Relaxed surfaces of Zn2Hf2SiGe (I4mm)

Miller indices refer to the conventional cell with roughly a = 3.8 Å, c = 13.5 Å. A slab's termination, or an adsorbate's site, needn't be the most stable one. Unless it was free, the lattice is the bulk crystal's, which may come from another functional.

A (001) slab (2 Ge, 4 Hf, 2 Si and 4 Zn atoms), relaxed in r2SCAN with the first 5 atoms held:
12
Lattice="3.8175 0 0 0 3.8175 0 0 0 26.6791" pbc="T T F"
Hf 0 0 11.98
Ge 1.909 1.909 12.387
Zn 1.909 0 14.292
Zn 0 1.909 14.292
Si 1.909 1.909 16.132
Zn 1.909 0 7.391
Zn 0 1.909 7.391
Si 0 0 9.237
Hf 1.909 1.909 9.743
Hf 0 0 16.544
Hf 1.909 1.909 18.775
Ge 0 0 19.303

A (112) slab (5 Ge, 10 Hf, 5 Si and 10 Zn atoms), relaxed in r2SCAN with the first 8 atoms held:
30
Lattice="5.3988 0 0 0 7.309 0 0 0 26.1594" pbc="T T F"
Ge 0 3.57 11.134
Si 0 7.05 12.517
Hf 2.699 0.089 12.655
Zn 1.35 4.842 13.092
Zn 4.049 4.842 13.092
Hf 0 2.195 13.492
Ge 2.699 2.573 13.642
Si 2.699 6.053 15.026
Si 0 1.637 7.415
Hf 2.699 2.029 7.88
Zn 1.304 6.795 7.898
Zn 4.095 6.795 7.898
Ge 2.699 4.639 8.24
Hf 0 4.107 8.541
Si 2.699 0.656 10.044
Hf 0 1.079 10.202
Zn 1.353 5.819 10.507
Zn 4.046 5.819 10.507
Hf 2.699 3.185 10.954
Hf 0 6.422 15.176
Zn 1.356 3.861 15.681
Zn 4.043 3.861 15.681
Hf 2.699 1.197 15.978
Ge 0 1.661 16.136
Hf 2.699 5.557 17.591
Si 0 5.043 17.814
Hf 0 0.294 18.342
Zn 1.385 2.928 18.312
Zn 4.013 2.928 18.312
Ge 2.699 0.707 18.861

A (110) slab (5 Ge, 10 Hf, 5 Si and 10 Zn atoms), relaxed in r2SCAN with the first 12 atoms held:
30
Lattice="5.3988 0 0 -2.6994 6.7922 0 0 0 27.1472" pbc="T T F"
Zn 1.35 0.027 11.549
Zn 4.049 0.027 11.549
Si 0 1.867 12.899
Hf 2.699 2.241 12.899
Hf 0 4.508 12.899
Ge 2.699 4.914 12.899
Zn 1.35 0.027 14.248
Zn 4.049 0.027 14.248
Si 2.699 1.867 15.598
Hf 0 2.241 15.598
Hf 2.699 4.508 15.598
Ge 0 4.914 15.598
Ge 2.699 4.962 7.31
Si 0 1.923 7.419
Hf 2.699 2.365 7.741
Hf 0 4.491 7.683
Zn 1.347 0.049 8.528
Zn 4.052 0.049 8.528
Hf 0 2.25 10.221
Hf 2.699 4.519 10.198
Ge 0 4.955 10.242
Si 2.699 1.841 10.26
Zn 1.311 0.015 16.908
Zn 4.088 0.015 16.908
Hf 2.699 2.257 18.166
Hf 0 4.533 18.208
Si 0 1.898 18.58
Ge 2.699 4.879 18.721
Zn 1.465 0.043 19.478
Zn 3.934 0.043 19.478

A (114) slab (5 Ge, 10 Hf, 5 Si and 10 Zn atoms), relaxed in r2SCAN with the first 12 atoms held:
30
Lattice="5.3988 0 0 2.6994 8.6765 0 0 0 25.4369" pbc="T T F"
Hf 5.399 3.529 11.344
Ge 2.699 3.847 11.597
Zn 4.049 6.178 11.726
Zn 6.748 6.178 11.726
Si 5.399 8.459 11.815
Hf 5.399 0.075 12.047
Hf 2.699 1.849 13.458
Ge 5.399 2.167 13.711
Zn 4.049 4.499 13.84
Zn 6.748 4.499 13.84
Si 2.699 6.779 13.928
Hf 5.399 7.071 14.16
Zn 1.305 0.95 7.473
Zn 4.094 0.95 7.473
Si 2.699 3.132 7.517
Hf 5.399 3.314 8.031
Hf 2.699 5.147 9.286
Ge 5.399 5.633 9.264
Zn 4.009 7.799 9.426
Zn 6.789 7.799 9.426
Si 5.399 1.386 9.752
Hf 2.699 1.713 9.968
Hf 5.399 0.158 15.634
Ge 2.699 0.655 15.945
Zn 1.345 2.826 16.103
Zn 4.054 2.826 16.103
Si 5.399 4.945 16.202
Hf 2.699 5.457 16.174
Hf 5.399 7.229 17.449
Ge 2.699 7.363 18.014

A (001) slab (2 Ge, 4 Hf, 2 Si and 4 Zn atoms), relaxed in r2SCAN with the first 6 atoms held:
12
Lattice="3.8175 0 0 0 3.8175 0 0 0 26.6791" pbc="T T F"
Ge 0 0 6.126
Hf 1.909 1.909 6.655
Hf 0 0 8.885
Si 1.909 1.909 9.297
Zn 1.909 0 11.137
Zn 0 1.909 11.137
Ge 1.909 1.909 13.003
Hf 0 0 13.491
Hf 1.909 1.909 15.672
Si 0 0 16.215
Zn 1.909 0 18.038
Zn 0 1.909 18.038

A (001) slab with H added as an adsorbate (8 Ge, 1 H, 16 Hf, 8 Si and 16 Zn atoms), relaxed in r2SCAN with the first 24 atoms held:
49
Lattice="7.635 0 0 0 7.635 0 0 0 26.6791" pbc="T T F"
Ge 0 0 6.126
Ge 3.818 0 6.126
Ge 0 3.818 6.126
Ge 3.818 3.818 6.126
Hf 1.909 1.909 6.655
Hf 5.726 1.909 6.655
Hf 1.909 5.726 6.655
Hf 5.726 5.726 6.655
Hf 0 0 8.885
Hf 3.818 0 8.885
Hf 0 3.818 8.885
Hf 3.818 3.818 8.885
Si 1.909 1.909 9.297
Si 5.726 1.909 9.297
Si 1.909 5.726 9.297
Si 5.726 5.726 9.297
Zn 1.909 0 11.137
Zn 5.726 0 11.137
Zn 0 1.909 11.137
Zn 3.818 1.909 11.137
Zn 1.909 3.818 11.137
Zn 5.726 3.818 11.137
Zn 0 5.726 11.137
Zn 3.818 5.726 11.137
Ge 1.91 1.913 13.017
Ge 5.729 1.911 13.006
Ge 1.907 5.724 13.014
Ge 5.73 5.728 13.017
Hf 0 0.005 13.459
Hf 3.817 0 13.493
Hf 0.002 3.82 13.509
Hf 3.822 3.818 13.459
Hf 1.91 1.93 15.692
Hf 5.726 1.908 15.666
Hf 1.925 5.742 15.681
Hf 5.747 5.728 15.692
Si 0.002 0.027 16.143
Si 3.845 3.819 16.143
Si 3.82 0.003 16.205
Si 0.006 3.823 16.229
Zn 2.064 3.833 17.938
Zn 0.015 5.881 17.938
Zn 5.718 0.028 18.009
Zn 1.899 0.054 18.017
Zn 3.845 1.901 18.009
Zn 3.871 5.717 18.017
Zn 7.605 1.892 18.09
Zn 5.71 3.787 18.09
H 6.957 3.14 19.137

A (001) slab with H added as an adsorbate (8 Ge, 1 H, 16 Hf, 8 Si and 16 Zn atoms), relaxed in r2SCAN with the first 24 atoms held:
49
Lattice="7.635 0 0 0 7.635 0 0 0 26.6791" pbc="T T F"
Ge 0 0 6.126
Ge 3.818 0 6.126
Ge 0 3.818 6.126
Ge 3.818 3.818 6.126
Hf 1.909 1.909 6.655
Hf 5.726 1.909 6.655
Hf 1.909 5.726 6.655
Hf 5.726 5.726 6.655
Hf 0 0 8.885
Hf 3.818 0 8.885
Hf 0 3.818 8.885
Hf 3.818 3.818 8.885
Si 1.909 1.909 9.297
Si 5.726 1.909 9.297
Si 1.909 5.726 9.297
Si 5.726 5.726 9.297
Zn 1.909 0 11.137
Zn 5.726 0 11.137
Zn 0 1.909 11.137
Zn 3.818 1.909 11.137
Zn 1.909 3.818 11.137
Zn 5.726 3.818 11.137
Zn 0 5.726 11.137
Zn 3.818 5.726 11.137
Ge 1.909 1.91 13.012
Ge 5.726 1.91 13.012
Ge 1.907 5.729 13.019
Ge 5.728 5.729 13.019
Hf 0 0.007 13.465
Hf 3.818 0 13.502
Hf 0 3.821 13.49
Hf 3.818 3.818 13.453
Hf 1.915 1.914 15.68
Hf 5.72 1.914 15.68
Hf 1.903 5.723 15.691
Hf 5.732 5.723 15.691
Si 3.818 3.815 16.13
Si 0 0.021 16.155
Si 0 3.806 16.186
Si 3.818 7.629 16.224
Zn 0 5.859 17.938
Zn 1.919 0.023 18.008
Zn 5.716 0.023 18.008
Zn 3.818 1.933 18.026
Zn 1.947 3.782 17.999
Zn 5.688 3.782 17.999
Zn 3.818 5.667 18.02
Zn 0 1.844 18.08
H 0 3.199 19.059

A (001) slab with H added as an adsorbate (8 Ge, 1 H, 16 Hf, 8 Si and 16 Zn atoms), relaxed in r2SCAN with the first 24 atoms held:
49
Lattice="7.635 0 0 0 7.635 0 0 0 26.6791" pbc="T T F"
Zn 1.909 0 6.141
Zn 5.726 0 6.141
Zn 0 1.909 6.141
Zn 3.818 1.909 6.141
Zn 1.909 3.818 6.141
Zn 5.726 3.818 6.141
Zn 0 5.726 6.141
Zn 3.818 5.726 6.141
Si 0 0 7.987
Si 3.818 0 7.987
Si 0 3.818 7.987
Si 3.818 3.818 7.987
Hf 1.909 1.909 8.493
Hf 5.726 1.909 8.493
Hf 1.909 5.726 8.493
Hf 5.726 5.726 8.493
Hf 0 0 10.73
Hf 3.818 0 10.73
Hf 0 3.818 10.73
Hf 3.818 3.818 10.73
Ge 1.909 1.909 11.137
Ge 5.726 1.909 11.137
Ge 1.909 5.726 11.137
Ge 5.726 5.726 11.137
Zn 1.912 -0.001 13.032
Zn 5.723 -0.001 13.032
Zn 0 1.908 13.031
Zn 3.818 1.909 13.037
Zn 1.911 3.819 13.036
Zn 5.725 3.819 13.036
Zn 0 5.726 13.033
Zn 3.818 5.724 13.038
Si 1.909 1.907 14.877
Si 5.726 1.907 14.877
Si 1.906 5.726 14.88
Si 5.729 5.726 14.88
Hf 0 0.006 15.255
Hf 0 3.813 15.274
Hf 3.818 3.818 15.283
Hf 3.818 7.634 15.28
Hf 1.887 1.901 17.505
Hf 5.748 1.901 17.505
Hf 1.978 5.7 17.514
Hf 5.657 5.7 17.514
Ge 3.818 0.016 18.046
Ge 3.818 3.759 18.046
Ge 0 3.879 18.019
Ge 0 7.492 18.012
H 0 1.517 18.531

A (112) slab (4 Ge, 8 Hf, 4 Si and 8 Zn atoms), relaxed in r2SCAN with the first 12 atoms held:
24
Lattice="5.3988 0 0 0 7.309 0 0 0 23.6509" pbc="T T F"
Si 2.699 0.738 10.009
Hf 0 1.086 10.147
Zn 1.35 5.839 10.583
Zn 4.049 5.839 10.583
Hf 2.699 3.192 10.984
Ge 0 3.57 11.134
Si 0 7.05 12.517
Hf 2.699 0.089 12.655
Zn 1.35 4.842 13.092
Zn 4.049 4.842 13.092
Hf 0 2.195 13.492
Ge 2.699 2.573 13.642
Si 0 1.678 7.378
Hf 2.699 2.065 7.833
Zn 1.308 6.818 7.92
Zn 4.091 6.818 7.92
Ge 2.699 4.662 8.279
Hf 0 4.131 8.546
Hf 0 6.519 15.073
Si 2.699 6.005 15.287
Zn 1.312 3.896 15.757
Zn 4.087 3.896 15.757
Hf 2.699 1.247 15.86
Ge 0 1.664 16.365

A (112) slab (4 Ge, 8 Hf, 4 Si and 8 Zn atoms), relaxed in r2SCAN with the first 12 atoms held:
24
Lattice="5.3988 0 0 0 7.309 0 0 0 23.6509" pbc="T T F"
Si 0 1.678 6.128
Hf 2.699 2.065 6.583
Zn 1.308 6.818 6.67
Zn 4.091 6.818 6.67
Ge 2.699 4.662 7.029
Hf 0 4.131 7.296
Si 2.699 0.738 8.759
Hf 0 1.086 8.897
Zn 1.35 5.839 9.333
Zn 4.049 5.839 9.333
Hf 2.699 3.192 9.734
Ge 0 3.57 9.884
Si 0 7.054 11.225
Hf 2.699 0.123 11.398
Zn 1.342 4.872 11.931
Zn 4.057 4.872 11.931
Hf 0 2.185 12.217
Ge 2.699 2.663 12.357
Hf 0 6.594 13.819
Si 2.699 6.065 14.039
Zn 1.313 3.951 14.546
Zn 4.086 3.951 14.546
Hf 2.699 1.312 14.58
Ge 0 1.732 15.098

A (112) slab (4 Ge, 8 Hf, 4 Si and 8 Zn atoms), relaxed in r2SCAN with the first 12 atoms held:
24
Lattice="5.3988 0 0 0 7.309 0 0 0 23.6509" pbc="T T F"
Ge 0 1.664 6.036
Hf 2.699 1.247 6.541
Zn 1.312 3.896 6.644
Zn 4.087 3.896 6.644
Si 2.699 6.005 7.114
Hf 0 6.519 7.328
Ge 2.699 2.573 8.759
Hf 0 2.195 8.909
Zn 1.35 4.842 9.309
Zn 4.049 4.842 9.309
Hf 2.699 0.089 9.746
Si 0 7.05 9.884
Ge 0 3.578 11.245
Hf 2.699 3.179 11.428
Zn 1.353 5.816 11.9
Zn 4.046 5.816 11.9
Hf 0 1.09 12.195
Si 2.699 0.661 12.337
Hf 0 4.074 13.858
Ge 2.699 4.621 14.136
Hf 2.699 2.013 14.521
Zn 1.304 6.78 14.496
Zn 4.095 6.78 14.496
Si 0 1.618 14.983

A (112) slab with H added as an adsorbate (8 Ge, 1 H, 16 Hf, 8 Si and 16 Zn atoms), relaxed in r2SCAN with the first 24 atoms held:
49
Lattice="5.3988 7.309 0 -5.3988 7.309 0 0 0 23.6509" pbc="T T F"
Ge 0 1.664 6.036
Ge 0 8.973 6.036
Hf -2.699 8.556 6.541
Hf 2.699 8.556 6.541
Zn -1.312 3.896 6.644
Zn 1.312 3.896 6.644
Zn -1.312 11.205 6.644
Zn 1.312 11.205 6.644
Si -2.699 6.005 7.114
Si 2.699 6.005 7.114
Hf 0 6.519 7.328
Hf 0 13.828 7.328
Ge -2.699 9.882 8.759
Ge 2.699 9.882 8.759
Hf 0 2.195 8.909
Hf 0 9.504 8.909
Zn -1.35 4.842 9.309
Zn 1.35 4.842 9.309
Zn -1.35 12.151 9.309
Zn 1.35 12.151 9.309
Hf -2.699 7.398 9.746
Hf 2.699 7.398 9.746
Si 0 7.05 9.884
Si 0 14.359 9.884
Ge 0.002 3.575 11.251
Ge -0.002 10.884 11.251
Hf -2.699 10.518 11.432
Hf 2.699 10.496 11.408
Zn -4.037 5.825 11.888
Zn -1.362 5.825 11.888
Zn 1.349 5.832 11.917
Zn 4.05 5.832 11.917
Hf 0.005 1.084 12.209
Hf -0.005 8.393 12.209
Si -2.699 7.999 12.319
Si 2.699 7.99 12.317
Hf 0.002 4.126 13.858
Hf -0.002 11.435 13.858
Ge -2.699 4.614 14.045
Ge 2.699 4.61 14.129
Zn -4.217 6.737 14.528
Zn -1.182 6.737 14.528
Hf -2.699 9.272 14.531
Hf 2.699 9.331 14.5
Zn 1.358 6.808 14.59
Zn 4.041 6.808 14.59
Si -0.045 1.678 14.968
Si 0.045 8.987 14.968
H -2.699 7.44 15.333

A (112) slab with H added as an adsorbate (8 Ge, 1 H, 16 Hf, 8 Si and 16 Zn atoms), relaxed in r2SCAN with the first 24 atoms held:
49
Lattice="5.3988 7.309 0 -5.3988 7.309 0 0 0 23.6509" pbc="T T F"
Si 0 1.678 6.128
Si 0 8.987 6.128
Hf -2.699 9.374 6.583
Hf 2.699 9.374 6.583
Zn -4.091 6.818 6.67
Zn -1.308 6.818 6.67
Zn 1.308 6.818 6.67
Zn 4.091 6.818 6.67
Ge -2.699 4.662 7.029
Ge 2.699 4.662 7.029
Hf 0 4.131 7.296
Hf 0 11.44 7.296
Si -2.699 8.047 8.759
Si 2.699 8.047 8.759
Hf 0 1.086 8.897
Hf 0 8.395 8.897
Zn -4.049 5.839 9.333
Zn -1.35 5.839 9.333
Zn 1.35 5.839 9.333
Zn 4.049 5.839 9.333
Hf -2.699 10.501 9.734
Hf 2.699 10.501 9.734
Ge 0 3.57 9.884
Ge 0 10.879 9.884
Si -0.003 7.057 11.235
Si 0.004 14.366 11.235
Hf -2.699 7.406 11.403
Hf 2.7 7.424 11.379
Zn -1.338 4.852 11.946
Zn 1.35 4.86 11.917
Zn -1.35 12.169 11.918
Zn 1.339 12.161 11.947
Hf 0.002 2.198 12.229
Hf -0.002 9.507 12.229
Ge -2.699 9.947 12.346
Ge 2.7 9.95 12.339
Hf -0.001 6.536 13.825
Hf 0.003 13.845 13.825
Si 2.7 6.065 13.973
Si -2.699 6.06 14.052
Zn -1.368 3.911 14.615
Zn 1.197 3.972 14.55
Hf 2.7 8.611 14.561
Hf -2.698 8.661 14.591
Zn 1.371 11.22 14.617
Zn -1.195 11.282 14.553
Ge -0.04 1.667 15.075
Ge 0.042 8.975 15.075
H -2.697 10.543 15.359

A (110) slab (8 Ge, 16 Hf, 8 Si and 16 Zn atoms), relaxed in r2SCAN:
48
Lattice="5.3988 0 0 0 13.5844 0 0 0 25.7976" pbc="T T F"
Zn 1.471 0.05 7.741
Zn 3.928 0.05 7.741
Ge 0 11.704 8.444
Si 0 1.869 8.634
Ge 2.699 4.885 8.622
Si 2.699 8.719 8.702
Hf 0 4.435 9.01
Hf 0 9.153 9.035
Hf 2.699 11.329 8.994
Hf 2.699 2.251 9.075
Zn 1.353 6.815 9.774
Zn 4.046 6.815 9.774
Zn 1.315 0.014 10.332
Zn 4.084 0.014 10.332
Hf 2.699 4.469 11.47
Si 0 8.626 11.549
Hf 2.699 9.055 11.467
Hf 0 2.222 11.611
Ge 0 4.918 11.571
Hf 0 11.295 11.55
Ge 2.699 11.722 11.628
Si 2.699 1.819 11.666
Zn 1.381 6.805 12.714
Zn 4.018 6.805 12.714
Zn 1.381 0.012 13.083
Zn 4.018 0.012 13.083
Si 2.699 8.611 14.132
Si 0 1.834 14.249
Hf 0 4.503 14.247
Ge 2.699 4.929 14.169
Hf 0 9.014 14.186
Ge 0 11.711 14.226
Hf 2.699 2.262 14.331
Hf 2.699 11.261 14.327
Zn 1.315 6.806 15.465
Zn 4.084 6.806 15.465
Zn 1.353 0.023 16.023
Zn 4.046 0.023 16.023
Hf 2.699 9.044 16.723
Hf 0 2.361 16.763
Hf 2.699 4.537 16.803
Hf 0 11.227 16.788
Si 2.699 1.926 17.095
Si 0 8.661 17.163
Ge 2.699 11.678 17.175
Ge 0 4.912 17.354
Zn 1.471 6.842 18.056
Zn 3.928 6.842 18.056

A (110) slab with H added as an adsorbate (16 Ge, 1 H, 32 Hf, 16 Si and 32 Zn atoms), relaxed in r2SCAN with the first 52 atoms held:
97
Lattice="10.7976 0 0 0 13.5844 0 0 0 25.7976" pbc="T T F"
Zn 1.471 0.05 6.491
Zn 3.928 0.05 6.491
Zn 6.87 0.05 6.491
Zn 9.327 0.05 6.491
Ge 0 11.704 7.194
Ge 5.399 11.704 7.194
Si 0 1.869 7.384
Si 5.399 1.869 7.384
Ge 2.699 4.885 7.372
Ge 8.098 4.885 7.372
Si 2.699 8.719 7.452
Si 8.098 8.719 7.452
Hf 2.699 11.329 7.744
Hf 8.098 11.329 7.744
Hf 2.699 2.251 7.825
Hf 8.098 2.251 7.825
Hf 0 4.435 7.76
Hf 5.399 4.435 7.76
Hf 0 9.153 7.785
Hf 5.399 9.153 7.785
Zn 1.353 6.815 8.524
Zn 4.046 6.815 8.524
Zn 6.752 6.815 8.524
Zn 9.445 6.815 8.524
Zn 1.315 0.014 9.082
Zn 4.084 0.014 9.082
Zn 6.714 0.014 9.082
Zn 9.483 0.014 9.082
Hf 2.699 4.469 10.22
Hf 8.098 4.469 10.22
Hf 2.699 9.055 10.217
Hf 8.098 9.055 10.217
Ge 0 4.918 10.321
Ge 5.399 4.918 10.321
Si 0 8.626 10.299
Si 5.399 8.626 10.299
Hf 0 11.295 10.3
Hf 5.399 11.295 10.3
Si 2.699 1.819 10.416
Si 8.098 1.819 10.416
Hf 0 2.222 10.361
Hf 5.399 2.222 10.361
Ge 2.699 11.722 10.378
Ge 8.098 11.722 10.378
Zn 1.381 6.805 11.464
Zn 4.018 6.805 11.464
Zn 6.78 6.805 11.464
Zn 9.416 6.805 11.464
Zn 1.381 0.012 11.833
Zn 4.018 0.012 11.833
Zn 6.78 0.012 11.833
Zn 9.416 0.012 11.833
Ge 2.71 4.928 12.909
Ge 8.109 4.925 12.915
Si 2.707 8.609 12.878
Si 8.105 8.612 12.878
Hf 0.006 9.012 12.935
Hf 5.41 9.016 12.933
Si 5.394 1.831 13.017
Si 10.794 1.843 13.003
Hf 0.009 4.511 12.998
Hf 5.414 4.504 13.002
Ge 0.001 11.7 12.967
Ge 5.402 11.713 12.98
Hf 2.69 2.249 13.096
Hf 8.088 2.255 13.087
Hf 2.711 11.256 13.069
Hf 8.098 11.264 13.081
Zn 1.324 6.814 14.207
Zn 4.101 6.814 14.203
Zn 6.731 6.806 14.211
Zn 9.491 6.806 14.21
Zn 1.345 13.554 14.57
Zn 4.047 0.031 14.806
Zn 6.772 0.019 14.765
Zn 9.445 0.017 14.768
Hf 0.056 2.321 15.538
Hf 5.453 2.355 15.538
Hf 2.734 4.596 15.534
Hf 8.109 9.049 15.47
Hf 2.718 9.052 15.468
Hf 0.008 11.23 15.536
Hf 5.405 11.238 15.542
Hf 8.121 4.542 15.553
Si 8.151 1.933 15.854
Si 2.776 1.997 15.869
Si 0.015 8.661 15.896
Si 5.416 8.676 15.923
Ge 2.695 11.698 15.934
Ge 8.11 11.679 15.936
Ge 0.028 4.901 16.087
Ge 5.428 4.917 16.105
H 1.543 1.385 16.695
Zn 1.49 6.849 16.798
Zn 6.895 6.848 16.804
Zn 9.349 6.837 16.801
Zn 3.954 6.858 16.804

A (110) slab with H added as an adsorbate (16 Ge, 1 H, 32 Hf, 16 Si and 32 Zn atoms), relaxed in r2SCAN with the first 52 atoms held:
97
Lattice="10.7976 0 0 0 13.5844 0 0 0 25.7976" pbc="T T F"
Zn 1.471 0.05 6.491
Zn 3.928 0.05 6.491
Zn 6.87 0.05 6.491
Zn 9.327 0.05 6.491
Ge 0 11.704 7.194
Ge 5.399 11.704 7.194
Si 0 1.869 7.384
Si 5.399 1.869 7.384
Ge 2.699 4.885 7.372
Ge 8.098 4.885 7.372
Si 2.699 8.719 7.452
Si 8.098 8.719 7.452
Hf 2.699 11.329 7.744
Hf 8.098 11.329 7.744
Hf 2.699 2.251 7.825
Hf 8.098 2.251 7.825
Hf 0 4.435 7.76
Hf 5.399 4.435 7.76
Hf 0 9.153 7.785
Hf 5.399 9.153 7.785
Zn 1.353 6.815 8.524
Zn 4.046 6.815 8.524
Zn 6.752 6.815 8.524
Zn 9.445 6.815 8.524
Zn 1.315 0.014 9.082
Zn 4.084 0.014 9.082
Zn 6.714 0.014 9.082
Zn 9.483 0.014 9.082
Hf 2.699 4.469 10.22
Hf 8.098 4.469 10.22
Hf 2.699 9.055 10.217
Hf 8.098 9.055 10.217
Ge 0 4.918 10.321
Ge 5.399 4.918 10.321
Si 0 8.626 10.299
Si 5.399 8.626 10.299
Hf 0 11.295 10.3
Hf 5.399 11.295 10.3
Si 2.699 1.819 10.416
Si 8.098 1.819 10.416
Hf 0 2.222 10.361
Hf 5.399 2.222 10.361
Ge 2.699 11.722 10.378
Ge 8.098 11.722 10.378
Zn 1.381 6.805 11.464
Zn 4.018 6.805 11.464
Zn 6.78 6.805 11.464
Zn 9.416 6.805 11.464
Zn 1.381 0.012 11.833
Zn 4.018 0.012 11.833
Zn 6.78 0.012 11.833
Zn 9.416 0.012 11.833
Ge 2.699 4.929 12.914
Ge 8.099 4.929 12.914
Si 2.698 8.609 12.879
Si 8.099 8.609 12.879
Hf 0 9.013 12.942
Hf 5.399 9.013 12.936
Si 0 1.848 12.992
Si 5.399 1.837 13
Hf 0 4.506 13.006
Hf 5.399 4.508 12.997
Ge 0 11.702 12.976
Ge 5.399 11.715 12.983
Hf 2.706 2.261 13.085
Hf 8.092 2.261 13.085
Hf 2.706 11.263 13.085
Hf 8.092 11.263 13.085
Zn 1.315 6.804 14.212
Zn 4.084 6.805 14.212
Zn 6.714 6.805 14.212
Zn 9.483 6.804 14.212
Zn 1.571 0.01 14.625
Zn 9.226 0.01 14.625
Zn 4.104 0.018 14.89
Zn 6.693 0.018 14.89
Hf 0 2.282 15.509
Hf 5.399 2.393 15.508
Hf 2.701 4.54 15.545
Hf 8.097 4.54 15.545
Hf 2.698 9.036 15.47
Hf 8.099 9.036 15.47
Hf 5.399 11.187 15.537
Hf 0 11.276 15.534
H 0 0.004 15.599
Si 2.714 1.938 15.871
Si 8.084 1.938 15.871
Si 5.399 8.63 15.902
Si 0 8.684 15.923
Ge 2.711 11.657 15.958
Ge 8.086 11.657 15.958
Ge 0 4.87 16.094
Ge 5.399 4.933 16.106
Zn 1.449 6.832 16.806
Zn 3.906 6.838 16.81
Zn 6.891 6.838 16.81
Zn 9.349 6.832 16.806

A (110) slab with H added as an adsorbate (16 Ge, 1 H, 32 Hf, 16 Si and 32 Zn atoms), relaxed in r2SCAN with the first 52 atoms held:
97
Lattice="10.7976 0 0 0 13.5844 0 0 0 25.7976" pbc="T T F"
Zn 1.471 0.05 6.491
Zn 3.928 0.05 6.491
Zn 6.87 0.05 6.491
Zn 9.327 0.05 6.491
Ge 0 11.704 7.194
Ge 5.399 11.704 7.194
Si 0 1.869 7.384
Si 5.399 1.869 7.384
Ge 2.699 4.885 7.372
Ge 8.098 4.885 7.372
Si 2.699 8.719 7.452
Si 8.098 8.719 7.452
Hf 2.699 11.329 7.744
Hf 8.098 11.329 7.744
Hf 2.699 2.251 7.825
Hf 8.098 2.251 7.825
Hf 0 4.435 7.76
Hf 5.399 4.435 7.76
Hf 0 9.153 7.785
Hf 5.399 9.153 7.785
Zn 1.353 6.815 8.524
Zn 4.046 6.815 8.524
Zn 6.752 6.815 8.524
Zn 9.445 6.815 8.524
Zn 1.315 0.014 9.082
Zn 4.084 0.014 9.082
Zn 6.714 0.014 9.082
Zn 9.483 0.014 9.082
Hf 2.699 4.469 10.22
Hf 8.098 4.469 10.22
Hf 2.699 9.055 10.217
Hf 8.098 9.055 10.217
Ge 0 4.918 10.321
Ge 5.399 4.918 10.321
Si 0 8.626 10.299
Si 5.399 8.626 10.299
Hf 0 11.295 10.3
Hf 5.399 11.295 10.3
Si 2.699 1.819 10.416
Si 8.098 1.819 10.416
Hf 0 2.222 10.361
Hf 5.399 2.222 10.361
Ge 2.699 11.722 10.378
Ge 8.098 11.722 10.378
Zn 1.381 6.805 11.464
Zn 4.018 6.805 11.464
Zn 6.78 6.805 11.464
Zn 9.416 6.805 11.464
Zn 1.381 0.012 11.833
Zn 4.018 0.012 11.833
Zn 6.78 0.012 11.833
Zn 9.416 0.012 11.833
Ge 2.707 4.93 12.911
Ge 8.091 4.93 12.911
Si 2.707 8.612 12.878
Si 8.091 8.612 12.878
Hf 0 9.002 12.923
Hf 5.399 9.012 12.936
Si 0 1.849 12.989
Si 5.399 1.837 12.999
Hf 0 4.517 12.978
Hf 5.399 4.507 12.995
Ge 0 11.701 12.973
Ge 5.399 11.712 12.98
Hf 2.698 2.262 13.078
Hf 8.099 2.262 13.078
Hf 2.699 11.264 13.077
Hf 8.099 11.264 13.077
Zn 4.077 6.806 14.23
Zn 6.72 6.806 14.23
Zn 1.31 6.806 14.3
Zn 9.487 6.806 14.3
Zn 1.363 0.018 14.788
Zn 4.05 0.02 14.821
Zn 6.747 0.02 14.821
Zn 9.434 0.018 14.788
Hf 0 2.344 15.503
Hf 5.399 2.379 15.51
Hf 2.7 4.561 15.547
Hf 8.097 4.561 15.547
Hf 2.699 9.025 15.474
Hf 8.099 9.025 15.474
Hf 0 11.241 15.534
Hf 5.399 11.208 15.539
Si 0 8.673 15.765
Si 2.697 1.951 15.85
Si 8.101 1.951 15.85
Ge 0 4.926 15.892
Si 5.399 8.637 15.928
Ge 2.7 11.656 15.936
Ge 8.097 11.656 15.936
Ge 5.399 4.935 16.128
Zn 3.843 6.84 16.822
Zn 6.955 6.84 16.822
Zn 1.33 6.879 17.105
Zn 9.467 6.879 17.105
H 0 6.873 18.228
